Relaxed surfaces of LaAl12O19 (P63mc)

Miller indices refer to the conventional cell with roughly a = 5.6 Å, c = 22.3 Å. A slab's termination, or an adsorbate's site, needn't be the most stable one. Unless it was free, the lattice is the bulk crystal's, which may come from another functional.

A (0001) slab (24 Al, 2 La and 38 O atoms, net moment 1.1 μB), relaxed in RPBE with the first 46 atoms held:
64
Lattice="5.6814 0 0 -2.8408 4.9202 0 0 0 36.9557" pbc="T T F"
Al 1.444 0.834 11.104
Al 4.237 0.834 11.104
Al 2.84 3.253 11.104
O 0 1.521 12.333
O 2.84 1.64 12.257
O -1.524 4.16 12.333
O 1.523 4.16 12.333
Al 0 3.28 12.946
Al 0 0 13.534
Al 2.841 1.64 14.119
O 1.332 0.769 14.69
O 4.35 0.768 14.69
O 2.841 3.383 14.69
O 0 3.28 14.818
Al 0 1.646 15.977
Al -1.415 4.097 15.976
Al 1.415 4.097 15.977
O 0 0 16.812
O -1.386 2.48 16.928
O 1.387 2.48 16.928
O 0 4.881 16.928
Al 2.841 1.64 17.83
La 0 3.28 19.126
O 1.539 0.888 19.22
O 4.143 0.888 19.22
O 2.841 3.143 19.22
Al 0 0 19.514
Al 2.841 1.64 20.561
O 0 0 21.451
O -1.383 2.481 21.463
O 1.384 2.481 21.463
O 0 4.878 21.463
Al 0 1.667 22.41
Al -1.396 4.086 22.41
Al 1.397 4.086 22.41
O 1.317 0.76 23.639
O 4.365 0.76 23.639
O 0 3.28 23.563
O 2.841 3.399 23.639
Al 2.841 1.64 24.252
Al 0 0 24.84
Al 0 3.28 25.425
O 0 1.537 25.996
O -1.51 4.152 25.996
O 1.509 4.152 25.996
O 2.84 1.64 26.124
O 0.303 1.682 7.933
O -1.537 3.817 7.933
O 1.232 4.343 7.933
La 2.84 1.64 8.019
Al -0.001 0 8.335
Al 0 3.28 8.962
O 2.808 0.053 10.141
O 4.231 2.405 10.141
O 1.482 2.462 10.141
O 0 0 10.224
Al 1.431 0.827 27.377
Al 4.25 0.827 27.376
Al 2.84 3.268 27.376
O 0 0 28.112
O 2.84 0.001 28.189
O 1.421 2.46 28.188
O 4.26 2.46 28.188
Al 0 3.28 28.969

A (0001) slab (24 Al, 2 La and 38 O atoms, net moment 1.1 μB), relaxed in RPBE with the first 52 atoms held:
64
Lattice="5.6814 0 0 -2.8408 4.9202 0 0 0 36.9557" pbc="T T F"
O 0.303 1.682 6.683
O -1.537 3.817 6.683
O 1.232 4.343 6.683
La 2.84 1.64 6.769
Al -0.001 0 7.085
Al 0 3.28 7.712
O 2.808 0.053 8.891
O 4.231 2.405 8.891
O 1.482 2.462 8.891
O 0 0 8.974
Al 1.444 0.834 9.854
Al 4.237 0.834 9.854
Al 2.84 3.253 9.854
O 2.84 1.64 11.007
O 0 1.521 11.083
O -1.524 4.16 11.083
O 1.523 4.16 11.083
Al 0 3.28 11.696
Al 0 0 12.284
Al 2.841 1.64 12.869
O 1.332 0.769 13.44
O 4.35 0.768 13.44
O 2.841 3.383 13.44
O 0 3.28 13.568
Al 0 1.646 14.727
Al -1.415 4.097 14.726
Al 1.415 4.097 14.727
O 0 0 15.562
O -1.386 2.48 15.678
O 1.387 2.48 15.678
O 0 4.881 15.678
Al 2.841 1.64 16.58
La 0 3.28 17.876
O 1.539 0.888 17.97
O 4.143 0.888 17.97
O 2.841 3.143 17.97
Al 0 0 18.264
Al 2.841 1.64 19.311
O 0 0 20.201
O -1.383 2.481 20.213
O 1.384 2.481 20.213
O 0 4.878 20.213
Al 0 1.667 21.16
Al -1.396 4.086 21.16
Al 1.397 4.086 21.16
O 0 3.28 22.313
O 1.317 0.76 22.389
O 4.365 0.76 22.389
O 2.841 3.399 22.389
Al 2.841 1.64 23.002
Al 0 0 23.59
Al 0 3.28 24.175
O 0 1.544 24.644
O -1.504 4.148 24.645
O 1.503 4.148 24.644
O 2.84 1.64 24.796
Al 1.434 0.828 26.055
Al 4.247 0.828 26.055
Al 2.84 3.264 26.055
O 0 0 26.776
O -1.415 2.463 26.854
O 1.415 2.463 26.854
O 0 4.914 26.854
Al 0 3.28 27.678

A (0001) slab (24 Al, 2 La and 38 O atoms, net moment 1.2 μB), relaxed in RPBE with the first 51 atoms held:
64
Lattice="5.6814 0 0 -2.8408 4.9202 0 0 0 36.9557" pbc="T T F"
Al 0 3.28 6.737
O 2.84 0.001 7.517
O 1.421 2.46 7.517
O 4.26 2.46 7.517
O 0 0 7.593
Al 1.431 0.827 8.329
Al 4.25 0.827 8.329
Al 2.84 3.268 8.329
O 2.84 1.64 9.582
O 0 1.537 9.71
O -1.51 4.152 9.71
O 1.509 4.152 9.71
Al 0 3.28 10.28
Al 0 0 10.866
Al 2.841 1.64 11.454
O 1.317 0.76 12.066
O 4.365 0.76 12.067
O 0 3.28 12.143
O 2.841 3.399 12.066
Al 0 1.667 13.296
Al -1.396 4.086 13.295
Al 1.397 4.086 13.296
O -1.383 2.481 14.242
O 1.384 2.481 14.242
O 0 4.878 14.242
O 0 0 14.254
Al 2.841 1.64 15.145
Al 0 0 16.192
O 1.539 0.888 16.486
O 4.143 0.888 16.486
O 2.841 3.143 16.486
La 0 3.28 16.58
Al 2.841 1.64 17.876
O -1.386 2.48 18.778
O 1.387 2.48 18.778
O 0 4.881 18.778
O 0 0 18.893
Al 0 1.646 19.729
Al -1.415 4.097 19.729
Al 1.415 4.097 19.729
O 0 3.28 20.888
O 1.332 0.769 21.016
O 4.35 0.768 21.016
O 2.841 3.383 21.016
Al 2.841 1.64 21.586
Al 0 0 22.172
Al 0 3.28 22.76
O 0 1.521 23.372
O 2.84 1.64 23.448
O -1.524 4.16 23.373
O 1.523 4.16 23.372
Al 4.207 0.797 24.622
Al 1.427 0.878 24.622
Al 2.887 3.245 24.622
O 0 0 25.492
O 2.783 0.053 25.578
O 4.243 2.384 25.578
O 1.495 2.484 25.578
Al 0 3.28 26.757
Al 0 0 27.382
La 2.84 1.64 27.717
O 0.315 1.681 27.784
O -1.543 3.806 27.784
O 1.227 4.353 27.784

A (0001) slab with C added as an adsorbate (24 Al, 1 C, 2 La and 38 O atoms, net moment 3.3 μB), relaxed in RPBE with the first 52 atoms held:
65
Lattice="2.8406 4.9202 0 -5.6814 0 0 0 0 36.9557" pbc="T T F"
O 0.303 1.682 6.683
O -1.537 3.817 6.683
O 1.232 4.343 6.683
La -2.841 1.64 6.769
Al -0.001 0 7.085
Al 0 3.28 7.712
O -2.874 0.053 8.891
O -1.45 2.405 8.891
O -4.199 2.462 8.891
O 0 0 8.974
Al -4.238 0.834 9.854
Al -1.445 0.834 9.854
Al -2.841 3.253 9.854
O -2.841 1.64 11.007
O 0 1.521 11.083
O -1.524 4.16 11.083
O 1.523 4.16 11.083
Al 0 3.28 11.696
Al 0 0 12.284
Al -2.84 1.64 12.869
O -4.35 0.769 13.44
O -1.331 0.768 13.44
O -2.841 3.383 13.44
O 0 3.28 13.568
Al 0 1.646 14.727
Al -1.415 4.097 14.726
Al 1.415 4.097 14.727
O 0 0 15.562
O -1.386 2.48 15.678
O 1.387 2.48 15.678
O 0 4.881 15.678
Al -2.84 1.64 16.58
La 0 3.28 17.876
O -4.142 0.888 17.97
O -1.539 0.888 17.97
O -2.84 3.143 17.97
Al 0 0 18.264
Al -2.84 1.64 19.311
O -5.681 0 20.201
O -1.383 2.481 20.213
O 1.384 2.481 20.213
O 0 4.878 20.213
Al 0 1.667 21.16
Al -1.396 4.086 21.16
Al 1.397 4.086 21.16
O 0 3.28 22.313
O -4.364 0.76 22.389
O -1.317 0.76 22.389
O -2.84 3.399 22.389
Al -2.84 1.64 23.002
Al 0 0 23.59
Al 0 3.28 24.175
O -0.001 1.545 24.634
O -1.503 4.147 24.635
O 1.502 4.149 24.635
O -2.842 1.639 24.792
Al -4.245 0.829 26.059
Al -1.434 0.828 26.057
Al -2.84 3.263 26.057
O -5.68 0 26.766
O -1.409 2.466 26.841
O 1.411 2.467 26.843
O 0.001 4.908 26.845
Al 0 3.279 27.66
C -0.005 3.264 29.591

A (0001) slab with N added as an adsorbate (24 Al, 2 La, 1 N and 38 O atoms, net moment 0.2 μB), relaxed in RPBE with the first 52 atoms held:
65
Lattice="2.8406 4.9202 0 -5.6814 0 0 0 0 36.9557" pbc="T T F"
O 0.303 1.682 6.683
O -1.537 3.817 6.683
O 1.232 4.343 6.683
La -2.841 1.64 6.769
Al -0.001 0 7.085
Al 0 3.28 7.712
O -2.874 0.053 8.891
O -1.45 2.405 8.891
O -4.199 2.462 8.891
O 0 0 8.974
Al -4.238 0.834 9.854
Al -1.445 0.834 9.854
Al -2.841 3.253 9.854
O -2.841 1.64 11.007
O 0 1.521 11.083
O -1.524 4.16 11.083
O 1.523 4.16 11.083
Al 0 3.28 11.696
Al 0 0 12.284
Al -2.84 1.64 12.869
O -4.35 0.769 13.44
O -1.331 0.768 13.44
O -2.841 3.383 13.44
O 0 3.28 13.568
Al 0 1.646 14.727
Al -1.415 4.097 14.726
Al 1.415 4.097 14.727
O 0 0 15.562
O -1.386 2.48 15.678
O 1.387 2.48 15.678
O 0 4.881 15.678
Al -2.84 1.64 16.58
La 0 3.28 17.876
O -4.142 0.888 17.97
O -1.539 0.888 17.97
O -2.84 3.143 17.97
Al 0 0 18.264
Al -2.84 1.64 19.311
O -5.681 0 20.201
O -1.383 2.481 20.213
O 1.384 2.481 20.213
O 0 4.878 20.213
Al 0 1.667 21.16
Al -1.396 4.086 21.16
Al 1.397 4.086 21.16
O 0 3.28 22.313
O -4.364 0.76 22.389
O -1.317 0.76 22.389
O -2.84 3.399 22.389
Al -2.84 1.64 23.002
Al 0 0 23.59
Al 0 3.28 24.175
O 0.092 1.561 24.59
O 1.546 4.041 24.594
O -1.499 4.126 24.714
O -2.908 1.693 24.773
Al -4.326 0.92 25.86
Al -2.878 3.253 25.915
O -2.92 0.028 26.814
O -2.765 4.885 26.833
O -4.248 2.449 26.895
O -1.423 2.468 27.21
Al -1.379 0.729 27.431
Al 0.066 3.309 27.595
N 0.332 4.797 28.653

A (0001) slab (24 Al, 2 La and 38 O atoms, net moment 1.2 μB), relaxed in RPBE with the first 52 atoms held:
64
Lattice="2.8406 4.9202 0 -5.6814 0 0 0 0 36.9557" pbc="T T F"
O 0.303 1.682 6.683
O -1.537 3.817 6.683
O 1.232 4.343 6.683
La -2.841 1.64 6.769
Al -0.001 0 7.085
Al 0 3.28 7.712
O -2.874 0.053 8.891
O -1.45 2.405 8.891
O -4.199 2.462 8.891
O 0 0 8.974
Al -4.238 0.834 9.854
Al -1.445 0.834 9.854
Al -2.841 3.253 9.854
O -2.841 1.64 11.007
O 0 1.521 11.083
O -1.524 4.16 11.083
O 1.523 4.16 11.083
Al 0 3.28 11.696
Al 0 0 12.284
Al -2.84 1.64 12.869
O -4.35 0.769 13.44
O -1.331 0.768 13.44
O -2.841 3.383 13.44
O 0 3.28 13.568
Al 0 1.646 14.727
Al -1.415 4.097 14.726
Al 1.415 4.097 14.727
O 0 0 15.562
O -1.386 2.48 15.678
O 1.387 2.48 15.678
O 0 4.881 15.678
Al -2.84 1.64 16.58
La 0 3.28 17.876
O -4.142 0.888 17.97
O -1.539 0.888 17.97
O -2.84 3.143 17.97
Al 0 0 18.264
Al -2.84 1.64 19.311
O -5.681 0 20.201
O -1.383 2.481 20.213
O 1.384 2.481 20.213
O 0 4.878 20.213
Al 0 1.667 21.16
Al -1.396 4.086 21.16
Al 1.397 4.086 21.16
O 0 3.28 22.313
O -4.364 0.76 22.389
O -1.317 0.76 22.389
O -2.84 3.399 22.389
Al -2.84 1.64 23.002
Al 0 0 23.59
Al 0 3.28 24.175
O 0 1.544 24.646
O -1.504 4.148 24.645
O 1.503 4.148 24.646
O -2.842 1.641 24.796
Al -4.25 0.83 26.056
Al -1.436 0.829 26.054
Al -2.844 3.265 26.056
O -0.002 0.001 26.777
O -1.418 2.464 26.855
O 1.413 2.464 26.856
O -0.003 4.916 26.854
Al -0.003 3.282 27.678

A (0001) slab with H added as an adsorbate (24 Al, 1 H, 2 La and 38 O atoms, net moment 0.2 μB), relaxed in RPBE with the first 52 atoms held:
65
Lattice="2.8406 4.9202 0 -5.6814 0 0 0 0 36.9557" pbc="T T F"
O 0.303 1.682 6.683
O -1.537 3.817 6.683
O 1.232 4.343 6.683
La -2.841 1.64 6.769
Al -0.001 0 7.085
Al 0 3.28 7.712
O -2.874 0.053 8.891
O -1.45 2.405 8.891
O -4.199 2.462 8.891
O 0 0 8.974
Al -4.238 0.834 9.854
Al -1.445 0.834 9.854
Al -2.841 3.253 9.854
O -2.841 1.64 11.007
O 0 1.521 11.083
O -1.524 4.16 11.083
O 1.523 4.16 11.083
Al 0 3.28 11.696
Al 0 0 12.284
Al -2.84 1.64 12.869
O -4.35 0.769 13.44
O -1.331 0.768 13.44
O -2.841 3.383 13.44
O 0 3.28 13.568
Al 0 1.646 14.727
Al -1.415 4.097 14.726
Al 1.415 4.097 14.727
O 0 0 15.562
O -1.386 2.48 15.678
O 1.387 2.48 15.678
O 0 4.881 15.678
Al -2.84 1.64 16.58
La 0 3.28 17.876
O -4.142 0.888 17.97
O -1.539 0.888 17.97
O -2.84 3.143 17.97
Al 0 0 18.264
Al -2.84 1.64 19.311
O -5.681 0 20.201
O -1.383 2.481 20.213
O 1.384 2.481 20.213
O 0 4.878 20.213
Al 0 1.667 21.16
Al -1.396 4.086 21.16
Al 1.397 4.086 21.16
O 0 3.28 22.313
O -4.364 0.76 22.389
O -1.317 0.76 22.389
O -2.84 3.399 22.389
Al -2.84 1.64 23.002
Al 0 0 23.59
Al 0 3.28 24.175
O -0.001 1.544 24.636
O -1.504 4.147 24.636
O 1.503 4.148 24.636
O -2.841 1.64 24.79
Al -4.244 0.83 26.059
Al -1.436 0.829 26.057
Al -2.84 3.262 26.057
O -5.681 0 26.77
O -1.412 2.464 26.847
O 1.414 2.465 26.848
O 0.001 4.912 26.848
Al 0 3.28 27.673
H 0 3.28 29.249

A (0001) slab (24 Al, 2 La and 38 O atoms, net moment 1.9 μB), relaxed in r2SCAN with the first 37 atoms held:
64
Lattice="5.5673 0 0 -2.7332 4.8502 0 0 0 36.506" pbc="T T F"
O 0.005 1.501 12.221
O 2.793 1.621 12.157
O -1.454 4.103 12.222
O 1.529 4.109 12.221
Al 0.035 3.233 12.796
Al 5.562 0.003 13.392
Al 2.791 1.622 13.985
O 1.307 0.751 14.518
O 4.27 0.758 14.527
O 2.822 3.342 14.518
O 0.032 3.234 14.622
Al 0.025 1.617 15.784
Al -1.335 4.033 15.785
Al 1.438 4.035 15.784
O -2.726 4.846 16.614
O -1.331 2.439 16.702
O 1.404 2.432 16.667
O 0.055 4.813 16.702
Al 2.804 1.615 17.607
O 1.524 0.932 18.943
O 2.771 3.065 18.943
La 0.033 3.234 18.899
O 4.102 0.856 18.965
Al -2.668 4.812 19.231
Al 2.817 1.607 20.257
O -1.327 2.431 21.175
O 1.401 2.434 21.185
O -2.726 4.846 21.159
O 0.065 4.813 21.175
Al 0.029 1.634 22.095
Al -1.315 4.022 22.073
Al 1.425 4.023 22.095
O 0.042 3.229 23.236
O 1.305 0.741 23.3
O 4.288 0.748 23.3
O 2.829 3.349 23.3
Al 2.8 1.617 23.875
La 2.8 1.635 7.847
O 0.285 1.659 7.914
O -1.443 3.78 7.905
O 1.271 4.242 7.909
Al 0.003 0.002 8.288
Al 0.034 3.238 8.914
O 5.56 0.004 10.146
O 2.724 0.054 10.064
O 4.177 2.362 10.069
O 1.462 2.46 10.079
Al 4.119 0.797 10.982
Al 1.397 0.871 10.983
Al 2.847 3.205 10.987
Al -2.731 4.849 24.513
Al 0.038 3.231 25.123
O 0.015 1.514 25.544
O 1.522 4.094 25.544
O -1.437 4.093 25.551
O 2.796 1.619 25.661
Al 1.394 0.825 26.908
Al 4.152 0.827 26.917
Al 2.799 3.231 26.908
O 5.555 0.007 27.635
O -1.37 2.439 27.695
O 1.388 2.442 27.683
O 0.037 4.846 27.695
Al 0.013 3.245 28.526

A (10-10) slab (72 Al, 6 La and 114 O atoms, net moment 6 μB), relaxed in r2SCAN:
192
Lattice="5.5673 0 0 0 22.1578 0 0 0 31.8083" pbc="T T F"
La 2.291 22.141 8.072
O 5.544 0.019 8.2
O 1.201 19.971 8.645
O 3.798 20.092 8.609
O 3.844 2.117 8.659
O 1.237 2.239 8.669
Al 5.343 1.43 9.343
Al 5.454 5.058 9.312
Al 5.447 17.115 9.286
Al 5.291 20.748 9.299
Al 2.588 3.042 9.392
Al 2.549 19.202 9.417
O 5.466 6.856 9.621
O 5.463 15.309 9.587
O 2.682 6.901 9.706
O 2.681 15.256 9.709
O 1.374 17.727 10.249
O 1.397 4.432 10.285
O 3.97 4.438 10.288
O 3.994 17.721 10.274
O 1.278 0.073 10.429
O 4.251 0.058 10.402
Al 1.257 7.836 10.402
Al 4.107 7.836 10.402
Al 1.242 14.356 10.387
Al 4.117 14.354 10.388
Al 2.685 5.583 10.979
O 5.466 8.871 11.031
O 5.464 13.312 11.023
Al 2.684 16.62 10.953
O 2.679 2.31 11.127
O 5.446 2.306 11.117
O 2.682 8.888 11.1
Al 2.68 11.217 11.066
O 2.679 13.257 11.099
O 2.65 19.817 11.095
O 5.434 19.918 11.083
Al 2.761 0.463 11.166
Al 4.095 3.252 11.849
Al 1.258 18.979 11.822
Al 4.054 18.982 11.81
Al 1.251 3.233 11.853
O 1.395 6.713 11.934
O 3.97 6.714 11.936
O 1.387 15.468 11.919
O 3.971 15.464 11.923
O 1.229 11.108 12.143
O 4.132 11.107 12.139
La 5.556 22.069 12.469
O 2.678 4.444 12.561
O 2.672 17.733 12.551
O 5.467 4.375 12.692
Al 5.467 6.174 12.724
Al 2.683 7.972 12.735
Al 5.464 9.801 12.652
Al 5.462 12.404 12.667
Al 2.68 14.233 12.729
Al 5.463 16.051 12.707
O 5.463 17.851 12.682
O 2.712 0.074 12.873
O 4.096 19.939 13.431
O 1.257 19.952 13.429
O 1.263 2.291 13.451
O 4.094 2.31 13.456
O 1.315 13.338 13.547
O 4.044 13.337 13.547
O 1.316 8.875 13.552
O 4.048 8.875 13.553
Al 5.466 3.191 14.236
O 5.459 11.138 14.246
Al 5.46 19.046 14.238
Al 2.694 1.379 14.276
Al 2.683 4.975 14.276
La 2.678 11.053 14.272
O 2.68 15.413 14.333
Al 2.679 17.232 14.254
Al 2.697 20.865 14.254
O 5.468 6.703 14.434
O 2.683 6.793 14.352
O 5.464 15.476 14.429
O 1.415 0.063 15.014
O 3.946 0.063 15.043
O 1.195 4.411 15.143
O 4.172 4.416 15.147
Al 1.297 7.961 15.138
Al 4.071 7.962 15.139
Al 1.312 14.272 15.107
Al 4.051 14.272 15.107
O 1.204 17.769 15.119
O 4.156 17.765 15.121
Al 5.47 0.352 15.845
O 2.683 2.27 15.926
O 5.468 2.272 15.87
Al 5.468 5.574 15.915
O 2.684 8.886 15.901
O 2.682 13.349 15.882
O 5.465 13.351 15.938
Al 5.465 16.653 15.893
O 5.464 19.852 15.858
O 2.682 19.965 15.908
O 5.469 8.773 15.95
Al 5.463 11.431 15.963
Al 1.315 3.193 16.702
Al 4.054 3.193 16.701
O 1.209 6.686 16.688
O 4.162 6.69 16.689
O 1.194 15.494 16.662
O 4.17 15.49 16.665
Al 1.294 19.041 16.669
Al 4.069 19.04 16.671
O 1.42 11.142 16.765
O 3.95 11.141 16.794
O 5.469 4.397 17.379
O 5.465 17.782 17.374
O 2.685 4.334 17.475
Al 2.672 12.458 17.532
Al 2.682 16.054 17.532
O 2.682 17.872 17.457
La 2.687 22.132 17.537
O 5.474 0.059 17.562
Al 2.686 6.153 17.554
Al 5.473 7.967 17.57
Al 2.669 9.786 17.554
Al 5.467 14.27 17.573
O 1.322 2.258 18.261
O 4.051 2.259 18.261
O 1.318 19.954 18.256
O 4.049 19.954 18.256
O 1.27 8.86 18.377
O 4.108 8.874 18.379
O 1.272 13.389 18.352
O 4.102 13.37 18.358
O 2.654 11.153 18.935
Al 5.47 1.325 19.142
Al 2.686 3.154 19.079
Al 5.47 4.972 19.102
O 5.47 6.772 19.127
O 5.466 15.454 19.116
Al 5.466 17.253 19.084
Al 2.683 19.051 19.073
O 2.688 15.523 19.248
Al 5.469 20.88 19.156
O 2.694 6.654 19.258
La 5.376 10.99 19.339
O 1.233 0.028 19.669
O 4.137 0.029 19.665
O 1.395 4.385 19.885
O 3.978 4.39 19.89
O 1.396 17.793 19.872
O 3.971 17.792 19.874
Al 1.311 7.903 19.998
Al 4.107 7.9 19.986
Al 1.27 14.331 19.96
Al 4.115 14.312 19.955
Al 2.604 11.542 20.642
Al 2.686 0.138 20.742
O 2.686 2.178 20.709
O 2.715 8.738 20.714
O 5.499 8.839 20.726
O 2.687 13.389 20.681
O 5.487 13.385 20.691
O 2.684 19.966 20.708
O 5.469 2.233 20.785
Al 2.681 16.662 20.829
O 5.467 19.95 20.777
Al 2.681 5.541 20.855
Al 1.248 3.275 21.42
Al 4.123 3.277 21.421
O 1.114 11.136 21.406
O 4.088 11.152 21.38
Al 1.258 18.915 21.406
Al 4.109 18.915 21.406
O 1.372 6.642 21.535
O 1.396 15.517 21.52
O 3.969 15.511 21.523
O 3.991 6.648 21.56
O 2.685 4.177 22.1
O 2.684 17.98 22.102
O 5.47 4.23 22.221
O 5.467 17.935 22.187
Al 2.816 8.124 22.391
Al 2.778 14.12 22.417
Al 5.486 6.037 22.522
Al 0.075 9.669 22.509
Al 0.022 12.509 22.465
Al 5.479 16.137 22.496
O 1.522 13.196 23.15
O 4.128 13.318 23.139
O 4.164 8.892 23.163
O 1.567 9.013 23.2
O 5.389 11.098 23.608
La 3.074 11.062 23.737

A (11-20) slab (96 Al, 8 La and 152 O atoms), relaxed in r2SCAN:
256
Lattice="9.6137 0 0 0 22.1578 0 0 0 27.2124" pbc="T T F"
O 7.752 2.366 7.73
O 1.776 8.834 7.734
O 1.862 13.444 7.73
O 7.838 19.913 7.734
La 8.668 0.113 7.916
O 0.894 4.348 7.936
O 8.675 6.803 7.923
La 0.946 11.192 7.916
O 8.72 15.427 7.936
O 0.939 17.882 7.923
Al 9.115 3.432 8.228
Al 0.499 14.511 8.228
Al 0.474 7.718 8.262
Al 9.14 18.797 8.262
O 3.041 10.981 8.66
O 6.572 22.06 8.66
Al 2.947 9.199 9.071
Al 6.666 20.278 9.071
Al 6.721 2.651 9.213
Al 2.893 13.73 9.213
O 5.05 2.109 9.312
Al 1.685 5.001 9.331
Al 7.857 6.183 9.312
O 4.666 9.141 9.32
O 4.563 13.188 9.312
Al 7.929 16.08 9.331
Al 1.757 17.262 9.312
O 4.948 20.22 9.32
O 0.077 2.219 9.44
O 7.948 4.293 9.353
O 3.429 4.558 9.417
O 6.129 6.629 9.393
O 1.429 6.765 9.434
O 9.47 8.945 9.442
O 9.537 13.298 9.44
O 1.665 15.372 9.353
O 6.184 15.636 9.417
O 3.485 17.708 9.393
O 8.185 17.844 9.434
O 0.144 20.023 9.442
Al 4.98 0.151 9.5
Al 4.634 11.229 9.5
O 3.193 0.092 9.624
Al 1.688 1.283 9.595
O 6.421 11.17 9.624
Al 7.926 12.362 9.595
Al 7.945 9.896 9.676
Al 1.669 20.974 9.676
Al 4.774 5.611 9.824
Al 4.84 16.689 9.824
Al 4.173 3.106 10.604
Al 5.377 8.103 10.597
Al 5.441 14.185 10.604
Al 4.236 19.182 10.597
O 2.294 9.023 10.722
O 7.32 20.102 10.722
O 7.342 2.181 10.788
O 2.517 2.38 10.76
Al 8.829 3.184 10.846
O 5.573 4.37 10.792
Al 0.822 7.992 10.816
O 7.048 8.831 10.809
O 2.272 13.26 10.788
O 7.096 13.459 10.76
Al 0.785 14.263 10.846
O 4.04 15.448 10.792
Al 8.791 19.071 10.816
O 2.565 19.91 10.809
O 1.042 0.078 10.863
O 0.753 4.402 10.878
O 8.725 6.662 10.87
O 4.054 6.797 10.861
O 8.572 11.157 10.863
O 8.861 15.481 10.878
O 0.889 17.741 10.87
O 5.559 17.876 10.861
O 5.591 0.062 11.162
O 4.023 11.141 11.162
Al 9.586 5.588 12.14
Al 0.028 16.667 12.14
Al 9.592 0.395 12.191
Al 6.441 1.362 12.243
O 0.055 2.278 12.22
O 4.805 2.302 12.173
Al 1.698 3.268 12.169
O 8.134 4.371 12.194
Al 6.423 4.959 12.25
O 1.459 6.732 12.161
Al 7.915 7.888 12.172
O 9.537 8.752 12.195
O 4.786 8.893 12.197
Al 3.136 9.812 12.216
Al 0.022 11.474 12.191
Al 3.173 12.44 12.243
O 4.809 13.381 12.173
O 9.559 13.357 12.22
Al 7.916 14.347 12.169
O 1.48 15.449 12.194
Al 3.191 16.038 12.25
O 8.155 17.811 12.161
Al 1.698 18.967 12.172
O 0.076 19.831 12.195
O 4.828 19.972 12.197
Al 6.478 20.891 12.216
O 3.191 4.415 12.266
Al 3.163 6.211 12.251
O 6.404 6.74 12.318
La 6.286 11.04 12.291
O 6.422 15.494 12.266
Al 6.45 17.29 12.251
O 3.21 17.819 12.318
La 3.328 22.119 12.291
O 7.893 0.075 12.389
O 1.721 11.154 12.389
O 2.461 2.293 13.531
Al 4.035 3.244 13.527
O 0.749 4.417 13.472
O 8.838 6.692 13.481
O 7.152 13.372 13.531
Al 5.579 14.323 13.527
O 8.864 15.496 13.472
O 0.776 17.771 13.481
O 0.879 0.082 13.649
O 5.686 0.082 13.563
Al 0.73 7.933 13.639
Al 5.537 7.933 13.574
O 2.329 8.875 13.649
O 7.136 8.875 13.564
O 3.928 11.161 13.563
O 8.735 11.161 13.649
Al 4.077 19.012 13.574
Al 8.884 19.012 13.639
O 2.478 19.954 13.564
O 7.285 19.954 13.649
O 7.268 2.293 13.681
Al 8.842 3.244 13.686
O 5.556 4.417 13.741
O 4.031 6.692 13.731
O 2.346 13.372 13.681
Al 0.772 14.323 13.686
O 4.058 15.496 13.741
O 5.583 17.771 13.731
O 3.086 0.075 14.824
O 6.527 11.154 14.824
O 7.998 4.415 14.946
O 1.597 6.74 14.894
La 1.479 11.04 14.921
O 1.615 15.494 14.946
O 8.017 17.819 14.894
La 8.135 22.119 14.921
Al 4.785 0.395 15.021
Al 1.634 1.362 14.969
O 4.861 2.278 14.993
O 9.612 2.302 15.039
Al 6.504 3.268 15.044
O 3.327 4.371 15.019
Al 1.616 4.959 14.962
Al 7.97 6.211 14.962
Al 3.109 7.888 15.04
O 4.73 8.752 15.017
O 9.593 8.893 15.015
Al 7.943 9.812 14.996
Al 4.829 11.474 15.021
Al 7.98 12.44 14.969
O 0.002 13.381 15.039
O 4.752 13.357 14.993
Al 3.109 14.347 15.044
O 6.287 15.449 15.019
Al 7.997 16.038 14.962
Al 1.644 17.29 14.962
Al 6.505 18.967 15.04
O 4.883 19.831 15.017
O 0.021 19.972 15.015
Al 1.671 20.891 14.996
Al 4.779 5.588 15.073
O 6.265 6.732 15.051
Al 4.835 16.667 15.073
O 3.348 17.811 15.051
O 0.784 0.062 16.05
O 8.83 11.141 16.05
O 5.849 0.078 16.349
O 5.56 4.402 16.334
O 3.918 6.662 16.342
O 3.765 11.157 16.349
O 4.054 15.481 16.334
O 5.696 17.741 16.342
O 2.535 2.181 16.424
Al 4.022 3.184 16.367
O 0.767 4.37 16.421
O 8.861 6.797 16.351
Al 5.629 7.992 16.396
O 2.242 8.831 16.403
O 7.079 13.26 16.424
Al 5.592 14.263 16.367
O 8.847 15.448 16.421
O 0.753 17.876 16.351
Al 3.985 19.071 16.396
O 7.372 19.91 16.403
O 7.324 2.38 16.452
O 7.101 9.023 16.491
O 2.289 13.459 16.452
O 2.513 20.102 16.491
Al 8.979 3.106 16.609
Al 0.57 8.103 16.615
Al 0.634 14.185 16.609
Al 9.043 19.182 16.615
Al 9.58 5.611 17.389
Al 0.033 16.689 17.389
Al 3.138 9.896 17.536
Al 6.475 20.974 17.536
O 8 0.092 17.589
Al 6.495 1.283 17.617
O 1.614 11.17 17.589
Al 3.119 12.362 17.617
Al 0.173 0.151 17.713
Al 9.441 11.229 17.713
O 4.883 2.219 17.772
O 8.236 4.558 17.795
O 1.322 6.629 17.819
O 6.236 6.765 17.779
O 4.663 8.945 17.77
O 4.73 13.298 17.772
O 1.377 15.636 17.795
O 8.292 17.708 17.819
O 3.378 17.844 17.779
O 4.95 20.023 17.77
O 0.243 2.109 17.9
O 3.142 4.293 17.86
Al 6.492 5.001 17.881
Al 3.05 6.183 17.9
O 9.472 9.141 17.892
O 9.37 13.188 17.9
O 6.472 15.372 17.86
Al 3.122 16.08 17.881
Al 6.564 17.262 17.9
O 0.141 20.22 17.892
Al 1.914 2.651 17.999
Al 7.7 13.73 17.999
Al 7.754 9.199 18.142
Al 1.86 20.278 18.142
O 7.848 10.981 18.553
O 1.766 22.06 18.553
Al 4.308 3.432 18.985
Al 5.28 7.718 18.951
Al 5.306 14.511 18.985
Al 4.333 18.797 18.951
La 3.861 0.113 19.296
O 5.7 4.348 19.277
O 3.868 6.803 19.289
La 5.753 11.192 19.296
O 3.913 15.427 19.277
O 5.746 17.882 19.289
O 2.945 2.366 19.483
O 6.583 8.834 19.479
O 6.669 13.444 19.483
O 3.031 19.913 19.479
